Relaxed structures: KAgF5

The outermost plane of F on both faces of a (100) film of KAgF5 was replaced by Cl or Br. The film has 21 atoms in its cell. They relaxed, at the in-plane lattice that an earlier step gave it.

A (100) film of KAgF5, about 13 Å thick (on the ordered crystal's own axes), relaxed in PBEsol:
21
Lattice="4.1675 0 0 0 6.1359 0 0 0 24.4128" pbc="T T F"
F 0 5.721 6.57
F 0 2.399 6.852
Ag 0 0.856 7.985
F 2.084 0.861 7.975
K 2.084 3.934 8.04
F 0 5.453 9.121
F 0 2.132 9.417
F 2.084 3.778 10.75
F 2.084 0.444 11.105
K 0 1.951 12.206
F 0 5.019 12.206
Ag 2.084 5.019 12.206
F 2.084 3.457 13.308
F 2.084 0.124 13.662
F 0 1.77 14.996
F 0 4.584 15.292
Ag 0 3.046 16.427
F 2.084 3.041 16.438
K 2.084 6.103 16.373
F 0 1.502 17.561
F 0 4.316 17.843

A (100) film of KAgF5, about 13 Å thick (on the ordered crystal's own axes), relaxed in r2SCAN:
21
Lattice="4.1675 0 0 0 6.1359 0 0 0 24.4128" pbc="T T F"
F 0 5.652 6.705
F 0 2.344 6.918
Ag 0 0.827 8.089
F 2.084 0.834 8.072
K 2.084 3.919 8.088
F 0 5.449 9.258
F 0 2.144 9.484
F 2.084 3.747 10.776
F 2.084 0.425 11.076
K 0 1.951 12.206
F 0 5.019 12.206
Ag 2.084 5.019 12.206
F 2.084 3.476 13.337
F 2.084 0.155 13.636
F 0 1.758 14.929
F 0 4.588 15.155
Ag 0 3.074 16.324
F 2.084 3.068 16.341
K 2.084 6.119 16.325
F 0 1.557 17.494
F 0 4.385 17.708

A (100) film of KAgF5, about 13 Å thick (on the ordered crystal's own axes), with Cl for the outermost F, relaxed in PBEsol:
21
Lattice="4.1675 0 0 0 6.1359 0 0 0 24.2797" pbc="T T F"
Cl 0 5.922 5.79
F 0 2.704 6.704
Ag 0 1.039 7.666
F 2.084 1.062 7.681
K 2.084 3.912 8.188
F 0 5.529 8.668
F 0 2.172 9.263
F 2.084 3.637 10.809
F 2.084 0.325 10.89
K 0 1.951 12.14
F 0 5.019 12.14
Ag 2.084 5.019 12.14
F 2.084 3.576 13.39
F 2.084 0.264 13.471
F 0 1.729 15.017
F 0 4.508 15.612
K 2.084 6.125 16.092
F 2.084 2.839 16.599
Ag 0 2.862 16.614
F 0 1.197 17.575
Cl 0 4.115 18.49

A (100) film of KAgF5, about 13 Å thick (on the ordered crystal's own axes), with Cl for the outermost F, relaxed in r2SCAN:
21
Lattice="4.1675 0 0 0 6.1359 0 0 0 24.2797" pbc="T T F"
Cl 0 5.61 6.014
F 0 2.436 6.816
Ag 0 0.813 7.847
F 2.084 0.836 7.854
K 2.084 3.73 8.22
F 0 5.341 8.91
F 0 2.03 9.386
F 2.084 3.601 10.845
F 2.084 0.297 10.859
K 0 1.951 12.14
F 0 5.019 12.14
Ag 2.084 5.019 12.14
F 2.084 0.3 13.435
F 2.084 3.604 13.42
F 0 1.871 14.894
F 0 4.696 15.37
K 2.084 0.171 16.06
Ag 0 3.088 16.433
F 2.084 3.065 16.426
F 0 1.465 17.464
Cl 0 4.427 18.266

A (100) film of KAgF5, about 13 Å thick (on the ordered crystal's own axes), with Br for the outermost F, relaxed in PBEsol:
21
Lattice="4.1675 0 0 0 6.1359 0 0 0 24.2797" pbc="T T F"
Br 0 0.417 5.361
F 0 3.246 6.732
Ag 0 1.489 7.509
F 2.084 1.515 7.524
F 0 5.875 8.319
K 2.084 4.237 8.477
F 0 2.429 9.244
F 2.084 6.131 10.592
F 2.084 3.409 11.077
K 0 1.951 12.14
F 0 5.019 12.14
Ag 2.084 5.019 12.14
F 2.084 0.492 13.203
F 2.084 3.906 13.688
F 0 1.472 15.036
K 2.084 5.8 15.803
F 0 4.162 15.96
Ag 0 2.413 16.771
F 2.084 2.387 16.756
F 0 0.655 17.548
Br 0 3.484 18.918

A (100) film of KAgF5, about 13 Å thick (on the ordered crystal's own axes), with Br for the outermost F, relaxed in r2SCAN:
21
Lattice="4.1675 0 0 0 6.1359 0 0 0 24.2797" pbc="T T F"
Br 0 0.322 5.488
F 0 3.189 6.823
Ag 0 1.442 7.627
F 2.084 1.466 7.647
K 2.084 4.212 8.497
F 0 5.845 8.471
F 0 2.415 9.345
F 2.084 0.011 10.602
F 2.084 3.415 11.073
K 0 1.951 12.14
F 0 5.019 12.14
Ag 2.084 5.019 12.14
F 2.084 0.487 13.206
F 2.084 3.891 13.678
F 0 1.486 14.934
F 0 4.192 15.808
K 2.084 5.825 15.782
F 2.084 2.436 16.633
Ag 0 2.459 16.653
F 0 0.712 17.457
Br 0 3.58 18.792
